Relaxed point defects in BaCdOS (P63mc)

Each is one defect in a periodic cell, named by the atoms that it adds and removes. Nearby atoms may have rearranged, and its site needn't be the most stable one. Unless it was free, the lattice is the bulk crystal's, which may come from another functional.

S in place of one Ba atom (Ba13Cd14O14S15, charge -4), loosely relaxed in r2SCAN:
56
Lattice="2.1076 10.9513 0 -8.4303 7.3009 0 -2.1076 3.6504 12.4232" pbc="T T T"
Ba 0.056 9.628 0.007
Ba -4.296 9.82 0.059
Ba -6.316 13.285 0.054
Ba -2.333 13.216 0.204
O -4.351 14.804 0.667
O -0.023 7.18 0.832
O -4.138 7.376 0.807
O -2.016 10.677 0.78
O -2.687 3.854 0.929
O -6.315 17.824 0.871
S -7.505 10.333 0.963
O -4.516 12.012 1.438
Cd -1.39 3.6 2.5
Cd -8.075 8.073 2.478
Cd -6.013 11.15 2.802
Cd -4.296 14.423 2.78
Cd -4.194 7.132 2.925
Cd -2.334 10.936 2.886
Cd -0.11 7.412 2.953
S -6.369 6.068 3.76
S -2.076 5.985 3.853
S -0.181 9.748 3.899
S -2.231 13.311 3.863
S -6.465 13.429 3.946
S -4.31 9.566 3.959
S -8.567 9.685 4.276
Ba -4.296 4.783 6.038
Ba -6.416 15.857 6.07
Ba -6.382 8.409 6.232
Ba -2.176 8.461 6.221
Ba -0.149 12.117 6.224
Ba -4.315 12.157 6.157
Ba -8.522 12.138 6.292
O -2.242 3.623 7.041
O -4.267 7.159 7.016
O -6.381 10.868 6.964
O -2.276 10.9 7.008
O -8.455 14.61 7.013
O -4.328 14.607 6.957
O -6.435 18.218 7.03
Cd -6.36 10.88 9.091
Cd -2.214 10.92 9.131
Cd -8.524 14.576 9.147
Cd -4.27 14.608 9.082
Cd -2.233 3.682 9.174
Cd -4.229 7.159 9.156
Cd -6.387 18.209 9.152
S -8.452 12.121 9.888
S -6.351 8.446 9.965
S -2.183 8.516 9.961
S -0.071 12.133 9.968
S -4.311 12.167 9.991
S -6.4 15.776 10.011
S -2.232 15.748 10.099
Ba -4.236 9.664 12.373
Ba -8.383 9.847 12.359

S in place of one Ba atom (Ba13Cd14O14S15, charge -1, atomic moments summing to 0.7 μB), loosely relaxed in r2SCAN:
56
Lattice="2.1076 10.9513 0 -8.4303 7.3009 0 -2.1076 3.6504 12.4232" pbc="T T T"
Ba -6.231 6.125 0.001
Ba -0.001 9.842 0.042
S -7.563 9.043 0.594
O -4.098 7.262 0.776
O 0.04 7.408 0.796
O -2.155 10.903 0.794
O -6.3 10.967 0.846
O -4.299 14.618 0.757
O -2.517 3.861 0.907
O -8.379 7.544 0.901
Cd -2.061 3.631 2.902
Cd -4.127 7.271 2.9
Cd -0.02 7.3 2.92
Cd -6.433 10.901 2.948
Cd -2.198 10.97 2.918
Cd -4.235 14.574 2.881
Cd -6.334 18.36 3.125
S -6.329 6.105 3.755
S -4.26 9.7 3.83
S -0.015 9.778 3.77
S -6.351 13.381 3.819
S -2.144 13.378 3.85
S -2.072 6.099 3.922
S -8.484 9.782 4.023
Ba -4.244 4.87 6.207
Ba -4.239 12.188 6.176
Ba -6.361 15.831 6.193
Ba -6.318 8.497 6.264
Ba -2.138 8.538 6.266
Ba -8.441 12.178 6.309
Ba -0.034 12.199 6.258
O -2.158 3.672 7.029
O -4.221 7.276 7.038
O -6.293 10.925 6.975
O -2.142 10.996 6.993
O -8.444 14.638 7.004
O -4.268 14.618 6.979
O -6.356 18.255 7.003
Cd -6.249 10.936 9.106
Cd -2.11 11.002 9.128
Cd -4.24 14.628 9.113
Cd -6.356 18.269 9.139
Cd -2.14 3.716 9.172
Cd -4.17 7.253 9.184
Cd -8.474 14.599 9.152
S -2.107 8.578 9.946
S -8.367 12.135 9.865
S -6.319 8.506 9.996
S -4.2 12.212 10.035
S -6.36 15.831 10.003
S -2.159 15.797 10.036
S -0.007 12.218 10.06
Ba -4.11 9.683 12.365
Ba -6.412 13.331 12.382
Ba -8.497 16.985 12.398
Ba -4.24 17.024 12.402

S in place of one Ba atom (Ba13Cd14O14S15, charge -3, atomic moments summing to 0.7 μB), loosely relaxed in r2SCAN:
56
Lattice="2.1076 10.9513 0 -8.4303 7.3009 0 -2.1076 3.6504 12.4232" pbc="T T T"
Ba -2.082 5.932 0.001
Ba -6.329 6.279 0.002
Ba -2.348 13.255 0.125
S -7.142 10.457 0.621
O -4.319 14.816 0.731
O -4.111 7.321 0.826
O -0.046 7.263 0.825
O -2.01 10.779 0.825
O -2.653 3.767 0.935
O -6.38 17.845 0.948
O -4.809 11.851 1.244
Cd -6.184 11.045 2.824
Cd -4.334 14.558 2.836
Cd -2 3.501 2.868
Cd -4.205 7.217 2.938
Cd -0.065 7.347 2.939
Cd -2.243 10.885 2.924
Cd -6.383 18.4 2.929
S -2.215 13.332 3.821
S -4.253 17.015 3.848
S -2.109 6.03 3.891
S -4.27 9.631 3.942
S -0.08 9.735 3.929
S -6.42 13.415 3.931
S -8.498 9.716 4.048
Ba -4.28 4.829 6.142
Ba -6.366 8.448 6.196
Ba -4.28 12.148 6.155
Ba -0.067 12.16 6.227
Ba -6.402 15.807 6.216
Ba -2.167 8.476 6.262
Ba -8.484 12.14 6.264
O -6.347 10.882 6.938
O -2.198 3.646 7.009
O -4.276 7.221 7.019
O -2.191 10.945 6.952
O -8.48 14.58 7.04
O -4.283 14.576 6.951
O -6.389 18.238 7.006
Cd -2.193 3.711 9.148
Cd -6.331 10.865 9.069
Cd -2.164 10.96 9.081
Cd -4.244 14.587 9.079
Cd -6.347 18.249 9.135
Cd -4.245 7.213 9.163
Cd -8.538 14.551 9.191
S -2.184 8.563 9.902
S -8.412 12.091 9.87
S -0.036 12.177 9.938
S -6.379 15.794 9.931
S -6.348 8.469 10.016
S -4.271 12.148 9.958
S -2.208 15.771 10.042
Ba -2.075 13.343 12.361
Ba -6.293 13.375 12.362
Ba -8.454 17.082 12.356

S in place of one Cd atom (Ba14Cd13O14S15, charge +4), loosely relaxed in r2SCAN:
56
Lattice="2.1076 10.9513 0 -8.4303 7.3009 0 -2.1076 3.6504 12.4232" pbc="T T T"
O -2.113 3.667 0.782
O -4.186 7.307 0.791
O -0.004 7.28 0.789
O -2.105 10.94 0.808
O -6.324 10.953 0.814
O -4.205 14.613 0.814
O -6.332 18.262 1.404
Cd -2.514 3.843 2.805
Cd 0.045 6.857 2.814
Cd -3.824 7.559 2.813
Cd -6.012 10.967 2.87
Cd -2.254 11.186 2.868
Cd -4.35 14.325 2.866
S -6.33 18.265 2.904
S -8.431 9.214 3.541
S 0.449 10.009 3.545
S -4.688 17.313 3.543
S -2.098 6.079 3.942
S -4.083 9.759 3.975
S -6.353 13.264 3.974
S -2.197 13.47 3.955
Ba -6.328 8.524 6.342
Ba -0.022 12.178 6.295
Ba -4.192 4.854 6.365
Ba -2.145 8.493 6.424
Ba -8.439 12.181 6.366
Ba -4.215 12.166 6.429
Ba -6.339 15.81 6.355
O -2.106 3.631 7.049
O -4.216 14.639 7.035
O -6.351 18.266 7.005
O -4.259 7.282 7.067
O -6.354 10.935 7.06
O -2.067 10.939 7.059
O -8.437 14.588 7.051
Cd -6.358 18.28 9.131
Cd -2.094 3.63 9.174
Cd -4.247 7.271 9.193
Cd -6.343 10.952 9.184
Cd -2.062 10.965 9.182
Cd -8.427 14.579 9.18
Cd -4.192 14.629 9.162
S -2.111 8.498 10.037
S -4.197 12.183 10.029
S -6.322 15.832 10.01
S -6.356 8.518 10.059
S -8.453 12.154 10.116
S 0.009 12.195 10.139
S -2.072 15.797 10.115
Ba -4.21 9.735 12.246
Ba -6.322 13.398 12.276
Ba -8.412 17.033 12.282
Ba -4.223 17.025 12.284
Ba -2.112 6.181 12.39
Ba -8.339 9.702 12.408
Ba -2.183 13.327 12.395

S in place of one Cd atom (Ba14Cd13O14S15, charge +2), loosely relaxed in r2SCAN:
56
Lattice="2.1076 10.9513 0 -8.4303 7.3009 0 -2.1076 3.6504 12.4232" pbc="T T T"
Ba 0.006 2.458 0.125
O -4.193 14.58 0.748
O -2.094 3.658 0.788
O -4.258 7.311 0.771
O -0.001 7.262 0.77
O -2.069 10.91 0.806
O -6.326 10.964 0.807
O -6.328 18.042 1.405
Cd -4.056 7.495 2.846
Cd -4.26 14.408 2.846
Cd -2.094 3.73 2.923
Cd 0.052 7.076 2.872
Cd -6.343 11.008 2.945
Cd -2.224 11.1 2.89
S -6.321 18.046 2.945
S 0.334 9.703 3.56
S -4.564 17.041 3.553
S -2.106 13.446 3.84
S -2.156 6.173 3.851
S -4.182 9.793 3.871
S -8.446 9.999 3.887
S -6.293 13.406 3.932
Ba -4.198 4.866 6.249
Ba -6.365 8.571 6.219
Ba 0.022 12.208 6.193
Ba -2.161 8.504 6.299
Ba -8.434 12.179 6.295
Ba -4.204 12.18 6.307
Ba -6.329 15.802 6.335
O -4.279 7.296 7.033
O -2.063 10.95 7.008
O -8.464 14.63 7.044
O -4.184 14.627 7.044
O -6.336 18.27 7.002
O -2.137 3.655 7.053
O -6.322 10.961 7.077
Cd -2.078 10.939 9.135
Cd -6.34 18.263 9.13
Cd -2.101 3.648 9.171
Cd -4.24 7.27 9.163
Cd -6.339 10.964 9.194
Cd -8.453 14.578 9.17
Cd -4.169 14.611 9.171
S -6.314 15.814 10.004
S -6.341 8.512 10.06
S -2.128 8.491 10.062
S -8.458 12.162 10.133
S -4.192 12.168 10.05
S 0.001 12.184 10.093
S -2.067 15.806 10.133
Ba -8.418 17.016 12.34
Ba -8.367 9.668 12.396
Ba -4.23 9.721 12.38
Ba -2.17 13.297 12.4
Ba -6.34 13.417 12.38
Ba -4.18 17.015 12.388

S in place of one Cd atom (Ba14Cd13O14S15, charge +3, atomic moments summing to 0.7 μB), loosely relaxed in r2SCAN:
56
Lattice="2.1076 10.9513 0 -8.4303 7.3009 0 -2.1076 3.6504 12.4232" pbc="T T T"
Ba 0.003 2.486 0.043
O -2.09 3.651 0.783
O -4.225 7.305 0.779
O 0.002 7.282 0.77
O -6.324 10.944 0.799
O -2.089 10.932 0.809
O -4.203 14.591 0.773
O -6.342 18.133 1.442
Cd -3.924 7.53 2.825
Cd -2.165 3.727 2.893
Cd 0.078 7.052 2.854
Cd -6.271 10.971 2.915
Cd -2.297 11.161 2.876
Cd -4.288 14.392 2.858
S -6.342 18.099 2.964
S 0.391 9.784 3.57
S -4.65 17.12 3.568
S -8.446 9.853 3.829
S -2.101 6.131 3.87
S -4.17 9.78 3.907
S -6.31 13.34 3.937
S -2.126 13.475 3.872
Ba -0.004 12.192 6.241
Ba -4.189 4.863 6.28
Ba -2.156 8.493 6.349
Ba -6.356 8.554 6.288
Ba -8.437 12.175 6.292
Ba -4.21 12.175 6.348
Ba -6.337 15.792 6.367
O -2.118 3.649 7.036
O -4.269 7.291 7.039
O -2.072 10.938 7.027
O -4.188 14.635 7.032
O -6.35 18.257 7.003
O -6.341 10.96 7.065
O -8.461 14.575 7.056
Cd -6.345 18.269 9.132
Cd -2.101 3.638 9.154
Cd -4.243 7.274 9.169
Cd -2.079 10.942 9.154
Cd -6.335 10.955 9.186
Cd -8.447 14.57 9.189
Cd -4.175 14.614 9.161
S -4.195 12.173 10.041
S -6.316 15.817 10.002
S -6.345 8.512 10.059
S -2.123 8.49 10.054
S -8.454 12.149 10.117
S 0.001 12.183 10.1
S -2.07 15.804 10.114
Ba -4.213 9.715 12.329
Ba -6.33 13.406 12.327
Ba -8.422 17.013 12.316
Ba -4.191 17.034 12.342
Ba -8.356 9.681 12.399
Ba -2.183 13.319 12.387

S in place of one Cd atom (Ba14Cd13O14S15, charge +1, atomic moments summing to 0.7 μB), loosely relaxed in r2SCAN:
56
Lattice="2.1076 10.9513 0 -8.4303 7.3009 0 -2.1076 3.6504 12.4232" pbc="T T T"
Ba 0.004 2.437 0.123
Ba 0.001 9.731 0.171
O -4.183 7.331 0.733
O -4.202 14.581 0.73
O -2.101 3.635 0.773
O -0.016 7.319 0.812
O -2.105 10.932 0.805
O -6.371 10.976 0.792
O -6.024 18.12 1.404
Cd -4.022 7.483 2.838
Cd -4.258 14.369 2.832
Cd -2.148 3.678 2.911
Cd -6.419 11.014 2.933
Cd -2.179 10.951 2.946
Cd -0.067 7.302 2.958
S -5.874 18.027 2.961
S -6.273 6.07 3.508
S -0.179 9.683 3.844
S -4.315 9.786 3.84
S -2.147 13.403 3.825
S -2.184 6.083 3.851
S -8.494 9.903 3.856
S -6.359 13.435 3.857
Ba -0.009 12.157 6.14
Ba -4.211 4.854 6.24
Ba -6.36 8.568 6.235
Ba -6.385 15.82 6.225
Ba -2.155 8.529 6.267
Ba -8.46 12.168 6.267
Ba -4.229 12.194 6.261
O -2.146 3.627 7.026
O -4.283 7.278 7.012
O -2.115 10.975 7.042
O -8.466 14.612 7.045
O -4.24 14.644 7.018
O -6.346 18.261 6.999
O -6.332 10.974 7.071
Cd -2.115 3.619 9.142
Cd -4.198 7.256 9.137
Cd -4.195 14.619 9.147
Cd -6.361 18.266 9.125
Cd -6.303 10.995 9.193
Cd -2.095 10.97 9.161
Cd -8.453 14.584 9.169
S -6.312 8.508 9.993
S -6.329 15.828 10.013
S -2.12 8.502 10.069
S -8.464 12.155 10.105
S -4.183 12.203 10.098
S -0.004 12.187 10.131
S -2.072 15.793 10.115
Ba -8.265 9.653 12.328
Ba -4.183 9.721 12.398
Ba -6.346 13.441 12.406
Ba -8.458 17.042 12.399
Ba -4.191 16.996 12.388

Ba in place of one O atom (Ba15Cd14O13S14, charge +2), loosely relaxed in r2SCAN:
56
Lattice="2.1076 10.9513 0 -8.4303 7.3009 0 -2.1076 3.6504 12.4232" pbc="T T T"
Ba -2.07 13.25 0.005
Ba -0.071 3.034 0.506
Ba -5.816 5.857 0.452
Ba -0.434 9.398 0.451
O -0.001 7.032 0.919
O -3.997 7.441 0.912
O -2.299 10.878 0.895
O -6.251 11.136 0.919
O -4.077 14.463 0.912
O -2.347 3.807 0.963
Cd -6.312 18.266 2.52
Cd -2.205 10.964 3.041
Cd -2.244 3.721 3.124
Cd 0.023 7.151 3.067
Cd -4.097 7.413 3.058
Cd -6.228 10.998 3.064
Cd -4.206 14.531 3.057
S -6.273 6.095 3.715
S -0.029 9.679 3.701
S -8.437 9.79 3.712
S -2.147 13.339 3.928
S -2.111 6.116 3.973
S -4.227 9.762 3.994
S -6.281 13.389 3.954
Ba 0.024 12.038 6.006
Ba -4.321 4.933 6.148
Ba -6.356 8.519 6.154
Ba -8.349 12.187 6.171
Ba -6.334 15.846 6.161
Ba -2.109 8.515 6.261
Ba -4.187 12.167 6.322
O -2.134 3.604 6.54
O -4.253 7.341 7.028
O -6.306 10.908 7.037
O -2.052 10.953 7.049
O -8.41 14.613 7.003
O -4.263 14.627 7.012
O -6.324 18.258 7.009
Cd -2.126 3.553 8.567
Cd -4.223 7.369 9.133
Cd -6.261 10.873 9.142
Cd -4.293 14.583 9.118
Cd -8.427 14.67 9.109
Cd -6.263 18.237 9.111
Cd -2.118 10.926 9.154
S -8.453 12.136 9.839
S -2.089 15.794 9.872
S 0.023 12.207 9.976
S -6.336 8.493 10.147
S -2.094 8.502 10.116
S -4.201 12.182 10.089
S -6.332 15.837 10.07
Ba -2.104 3.723 11.534
Ba -4.221 9.74 12.341
Ba -6.456 13.423 12.359
Ba -8.322 17.125 12.403

Ba in place of one O atom (Ba15Cd14O13S14, charge +3, atomic moments summing to 0.4 μB), loosely relaxed in r2SCAN:
56
Lattice="2.1076 10.9513 0 -8.4303 7.3009 0 -2.1076 3.6504 12.4232" pbc="T T T"
Ba -0.479 9.319 0.336
Ba -0.083 3.215 0.445
Ba -5.739 5.795 0.366
O -2.403 3.843 0.937
O -0.008 6.964 0.881
O -3.997 7.457 0.877
O -2.264 10.859 0.868
O -6.227 11.137 0.921
O -4.073 14.444 0.906
Cd -6.303 18.26 2.842
Cd 0.032 7.107 3.023
Cd -4.072 7.44 3.018
Cd -2.204 10.969 3.005
Cd -4.225 14.499 3.04
Cd -2.303 3.743 3.086
Cd -6.184 11.001 3.057
S 0.01 9.675 3.622
S -8.452 9.773 3.631
S -6.278 6.104 3.651
S -2.157 13.332 3.926
S -2.112 6.121 3.963
S -4.205 9.76 4.007
S -6.289 13.382 3.97
Ba 0.004 12.059 6.01
Ba -4.302 4.922 6.139
Ba -6.341 8.515 6.197
Ba -8.376 12.173 6.173
Ba -6.34 15.83 6.208
Ba -2.108 8.512 6.282
Ba -4.191 12.169 6.344
O -2.144 3.597 6.622
O -4.24 7.317 7.037
O -6.323 10.912 7.031
O -8.418 14.585 7.008
O -4.242 14.64 7.016
O -6.349 18.273 7.001
O -2.038 10.961 7.062
Cd -2.144 3.528 8.652
Cd -4.2 7.332 9.139
Cd -6.294 10.879 9.132
Cd -8.432 14.641 9.111
Cd -4.27 14.605 9.119
Cd -6.301 18.256 9.103
Cd -2.101 10.96 9.16
S -8.48 12.119 9.91
S -6.336 15.845 10.034
S -2.054 15.772 9.967
S -6.332 8.476 10.092
S -2.086 8.524 10.081
S -4.22 12.189 10.05
S 0.014 12.27 10.102
Ba -2.081 3.79 11.706
Ba -4.249 9.755 12.275
Ba -6.45 13.438 12.33
Ba -4.18 16.877 12.398
Ba -8.297 17.121 12.375

Ba in place of one S atom (Ba15Cd14O14S13, charge +2), relaxed in r2SCAN:
56
Lattice="2.1076 10.9513 0 -8.4303 7.3009 0 -2.1076 3.6504 12.4232" pbc="T T T"
Ba -4.146 9.557 0.144
Ba 0.14 9.723 0.102
Ba -6.18 13.284 0.187
O 0.145 7.274 0.847
O -8.295 7.411 0.771
O -6.297 10.793 0.789
O -2.063 10.855 0.8
O -4.161 6.864 1.027
O -3.909 14.649 0.998
O -2.32 3.773 1.086
Cd -4.209 4.732 1.982
Cd -7.909 7.688 2.888
Cd -6.475 10.254 2.896
Cd -1.944 10.984 2.935
Cd 0.042 7.431 2.986
Cd -4.097 7.442 3.149
Cd -4.494 14.319 3.103
Ba -1.457 3.383 3.317
S 0.285 9.935 3.723
S -6.168 5.914 3.795
S -4.076 9.81 3.834
S -6.53 13.054 3.76
S -2.178 13.411 3.862
S -2.027 6.224 3.986
Ba -6.263 15.83 6.142
Ba -4.217 12.13 6.219
Ba -4.178 4.817 6.315
Ba -6.241 8.469 6.278
Ba -2.058 8.537 6.279
Ba 0.007 12 6.384
Ba -8.311 12.285 6.471
O -1.972 3.551 6.877
O -4.141 7.274 7.026
O -4.232 14.561 7.015
O -6.279 10.884 7.062
O -2.137 10.957 7.094
O -8.344 14.712 7.091
O -6.236 18.196 7.057
Cd -2.021 3.555 9.042
Cd -4.143 7.271 9.144
Cd -4.224 14.546 9.133
Cd -6.216 10.885 9.182
Cd -2.116 10.959 9.214
Cd -8.341 14.67 9.21
Cd -6.232 18.16 9.179
S -2.024 15.736 9.949
S 0.062 12.106 10.028
S -8.375 12.151 9.988
S -6.242 8.461 10.093
S -2.047 8.522 10.082
S -4.191 12.168 10.149
S -6.262 15.769 10.184
Ba -2.054 6.077 12.215
Ba -8.474 9.716 12.272
Ba -4.12 16.841 12.281
Ba -4.021 9.762 12.357

Ba in place of one S atom (Ba15Cd14O14S13, charge +4), loosely relaxed in r2SCAN:
56
Lattice="2.1076 10.9513 0 -8.4303 7.3009 0 -2.1076 3.6504 12.4232" pbc="T T T"
Ba -6.353 13.389 0.002
O -4.151 7.212 0.791
O 0.034 7.395 0.785
O -2.203 10.933 0.777
O -4.207 14.616 0.827
O -1.832 3.486 1.1
O -8.426 7.662 1.106
O -6.638 10.783 1.112
Ba -8.482 9.778 2.64
Cd -2.958 4.137 2.802
Cd -5.528 11.403 2.825
Cd -6.285 17.346 2.817
Cd -0.089 7.278 2.895
Cd -4.177 7.364 2.903
Cd -2.045 10.911 2.889
Cd -4.238 14.597 2.954
S -6.217 6.072 3.895
S -2.12 6.123 3.945
S -4.139 9.717 3.91
S -0.022 9.7 3.896
S -2.168 13.316 3.879
S -6.382 13.45 3.883
Ba -6.266 8.459 6.34
Ba -2.122 8.531 6.349
Ba -0.069 12.087 6.342
Ba -4.247 12.17 6.321
Ba -6.299 15.85 6.31
Ba -4.22 4.814 6.369
Ba -8.419 12.253 6.41
O -2.06 3.582 6.973
O -6.346 10.898 7.005
O -4.211 7.266 7.062
O -2.151 10.971 7.1
O -4.255 14.582 7.079
O -8.409 14.666 7.062
O -6.322 18.291 7.057
Cd -2.084 3.55 9.093
Cd -6.245 10.888 9.132
Cd -4.255 7.304 9.168
Cd -2.134 11.044 9.214
Cd -4.305 14.559 9.189
Cd -8.351 14.698 9.164
Cd -6.32 18.256 9.185
S -8.377 12.151 9.917
S -2.104 8.574 9.993
S -2.13 15.764 9.956
S -6.312 8.503 10.125
S 0.011 12.166 10.137
S -4.244 12.165 10.158
S -6.317 15.845 10.175
Ba -2.081 6.053 11.802
Ba -4.116 9.718 12.393
Ba -8.403 9.762 12.392
Ba -6.381 13.302 12.41
Ba -2.136 13.476 12.404
Ba -4.197 17.006 12.406

Ba in place of one S atom (Ba15Cd14O14S13, charge +3, atomic moments summing to 0.4 μB), relaxed in r2SCAN:
56
Lattice="2.1076 10.9513 0 -8.4303 7.3009 0 -2.1076 3.6504 12.4232" pbc="T T T"
Ba -4.173 9.561 0.105
Ba -6.16 13.37 0.114
O 0.15 7.301 0.816
O -8.351 7.417 0.801
O -2.098 10.849 0.79
O -6.316 10.87 0.8
O -2.254 3.731 1.045
O -4.153 6.856 1.018
O -3.862 14.706 1.008
Cd -4.108 4.731 1.956
Cd -0.052 7.378 2.938
Cd -6.228 10.75 2.927
Cd -2 11.023 2.912
Cd -6.062 18.031 2.868
Cd -4.126 7.457 3.118
Cd -4.419 14.382 3.111
Ba -1.394 3.264 3.254
S 0.146 9.852 3.808
S -6.49 13.207 3.822
S -6.174 5.96 3.881
S -2.079 6.126 3.918
S -4.077 9.8 3.876
S -2.137 13.421 3.864
Ba -6.259 15.814 6.23
Ba -4.158 4.812 6.337
Ba -6.237 8.477 6.284
Ba -2.061 8.503 6.284
Ba -4.195 12.137 6.267
Ba -0.01 12.005 6.437
Ba -8.321 12.269 6.473
O -1.97 3.55 6.907
O -4.155 7.272 7.034
O -4.203 14.562 7.036
O -6.279 10.896 7.055
O -2.138 10.915 7.102
O -8.358 14.685 7.097
O -6.236 18.214 7.051
Cd -2.018 3.568 9.061
Cd -4.143 7.279 9.148
Cd -4.205 14.549 9.149
Cd -6.224 10.878 9.172
Cd -2.113 10.938 9.216
Cd -8.343 14.661 9.212
Cd -6.217 18.175 9.171
S -8.369 12.152 10.002
S -2.017 15.748 9.963
S -8.365 19.407 10.025
S -6.24 8.467 10.105
S -2.039 8.513 10.089
S -4.194 12.158 10.133
S -6.257 15.773 10.163
Ba -2.039 6.089 12.2
Ba -8.455 9.74 12.247
Ba -4.009 9.755 12.321
Ba -4.121 16.845 12.261
Ba -2.029 13.377 12.42

Ba in place of one S atom (Ba15Cd14O14S13, charge +1, atomic moments summing to 0.5 μB), loosely relaxed in r2SCAN:
56
Lattice="2.1076 10.9513 0 -8.4303 7.3009 0 -2.1076 3.6504 12.4232" pbc="T T T"
Ba 0.14 9.712 0.132
Ba -4.149 9.558 0.188
Ba -6.173 13.277 0.221
O -8.297 7.39 0.762
O -6.295 10.796 0.799
O -2.055 10.852 0.813
O 0.147 7.256 0.851
O -2.284 3.736 1.024
O -4.152 6.902 0.985
O -3.92 14.656 0.963
Cd -4.195 4.738 1.969
Cd -8.018 7.719 2.913
Cd -6.529 10.295 2.937
Cd 0.074 7.415 3.003
Cd -1.952 10.957 2.963
Cd -4.084 7.39 3.146
Cd -4.471 14.428 3.105
Ba -1.492 3.319 3.28
S 0.274 9.895 3.731
S -6.23 6 3.824
S -4.093 9.777 3.815
S -6.456 13.093 3.761
S -2.199 13.383 3.869
S -1.977 6.229 4.02
Ba -6.265 15.829 6.142
Ba -6.256 8.482 6.232
Ba -4.211 12.124 6.183
Ba -4.182 4.825 6.283
Ba -2.055 8.542 6.267
Ba 0.019 12.005 6.362
Ba -8.303 12.275 6.421
O -1.978 3.56 6.883
O -4.152 7.281 7.016
O -4.221 14.553 7.011
O -6.269 10.892 7.064
O -2.128 10.965 7.095
O -8.345 14.698 7.091
O -6.234 18.196 7.071
Cd -2.025 3.565 9.05
Cd -4.147 7.268 9.136
Cd -4.217 14.538 9.13
Cd -6.209 10.888 9.183
Cd -2.114 10.956 9.218
Cd -8.341 14.663 9.21
Cd -6.229 18.16 9.194
S 0.063 12.11 10.028
S -8.37 12.153 9.98
S -2.028 15.739 9.956
S -6.236 8.463 10.093
S -2.046 8.515 10.081
S -4.183 12.169 10.161
S -6.26 15.761 10.182
Ba -2.049 6.064 12.25
Ba -8.47 9.723 12.275
Ba -4.125 16.834 12.296
Ba -4.017 9.751 12.36

Cd in place of one O atom (Ba14Cd15O13S14, charge +2), loosely relaxed in r2SCAN:
56
Lattice="2.1076 10.9513 0 -8.4303 7.3009 0 -2.1076 3.6504 12.4232" pbc="T T T"
Ba -2.1 6.095 0.046
Ba -4.275 9.737 0.025
O -4.278 7.269 0.738
O -2.129 3.642 0.759
O 0.013 7.324 0.764
O -2.11 10.896 0.78
O -6.353 11.031 0.785
O -4.162 14.638 0.751
Cd -5.993 18.122 1.788
Cd -2.156 3.633 2.894
Cd -4.255 7.315 2.872
Cd 0.032 7.285 2.898
Cd -6.3 10.977 2.916
Cd -2.12 10.968 2.914
Cd -4.232 14.614 2.878
S -2.127 6.09 3.718
S -8.44 9.748 3.777
S -4.231 9.721 3.792
S -0.025 9.722 3.805
S -6.315 13.409 3.812
S -2.129 13.385 3.802
S -6.352 6.097 3.852
Cd -6.396 18.284 4.505
Ba -4.228 4.907 6.135
Ba -2.072 8.498 6.144
Ba -8.49 12.15 6.132
Ba -4.234 12.172 6.129
Ba -6.145 8.642 6.369
Ba -0.237 12.271 6.404
Ba -6.305 15.598 6.382
O -6.346 18.26 6.721
O -2.162 3.73 7.025
O -4.135 7.285 7.005
O -2.234 10.892 7.023
O -6.349 11.069 7.003
O -8.475 14.535 7.023
O -4.118 14.543 7.032
Cd -6.332 18.227 8.948
Cd -2.112 3.723 9.142
Cd -4.115 7.232 9.12
Cd -2.207 10.916 9.139
Cd -6.343 11.066 9.114
Cd -8.469 14.586 9.14
Cd -4.14 14.576 9.149
S -6.297 8.493 9.778
S 0.005 12.153 9.869
S -6.306 15.842 9.898
S -2.103 8.531 10.078
S -8.451 12.186 10.101
S -4.242 12.169 10.104
S -2.085 15.813 10.129
Ba -8.165 9.56 12.046
Ba -2.109 6.284 12.337
Ba -2.236 13.314 12.321
Ba -4.204 16.972 12.403
Ba -8.394 17.097 12.379

Cd in place of one O atom (Ba14Cd15O13S14, charge +4), loosely relaxed in r2SCAN:
56
Lattice="2.1076 10.9513 0 -8.4303 7.3009 0 -2.1076 3.6504 12.4232" pbc="T T T"
O -2.129 3.643 0.721
O -4.267 7.301 0.711
O 0.029 7.304 0.709
O -2.086 10.905 0.744
O -4.179 14.627 0.736
O -6.339 11.023 0.778
Cd -6.246 18.25 2.19
Cd -2.227 3.66 2.835
Cd 0.064 7.194 2.823
Cd -4.156 7.388 2.825
Cd -4.236 14.505 2.847
Cd -6.207 11.007 2.889
Cd -2.164 11.02 2.86
S 0.182 9.825 3.414
S -6.466 6.176 3.489
S -8.423 9.546 3.459
S -2.103 6.091 3.709
S -4.19 9.73 3.836
S -2.118 13.387 3.838
S -6.317 13.396 3.858
Cd -6.372 18.236 4.817
Ba -4.229 4.936 6.084
Ba -2.057 8.475 6.142
Ba -8.502 12.131 6.086
Ba -4.228 12.163 6.174
Ba -6.107 8.676 6.487
Ba -0.271 12.296 6.516
Ba -6.299 15.523 6.52
O -6.337 18.25 6.886
O -2.197 3.766 7.008
O -4.113 7.3 7.025
O -2.223 10.855 7.036
O -6.375 11.088 7.027
O -8.486 14.464 7.03
O -4.071 14.553 7.034
Cd -2.109 3.758 9.127
Cd -4.131 7.223 9.145
Cd -6.388 11.085 9.143
Cd -6.337 18.228 9.11
Cd -2.208 10.891 9.156
Cd -8.494 14.538 9.152
Cd -4.084 14.585 9.153
S -6.313 8.526 9.863
S -0.017 12.187 9.898
S -6.305 15.797 9.88
S -2.105 8.507 10.075
S -4.24 12.172 10.071
S -8.482 12.168 10.166
S -2.063 15.815 10.164
Ba -8.22 9.601 12.166
Ba -2.1 6.333 12.311
Ba -2.267 13.275 12.252
Ba -8.385 17.073 12.313
Ba -4.219 9.745 12.413
Ba -6.359 13.417 12.389
Ba -4.214 16.984 12.351
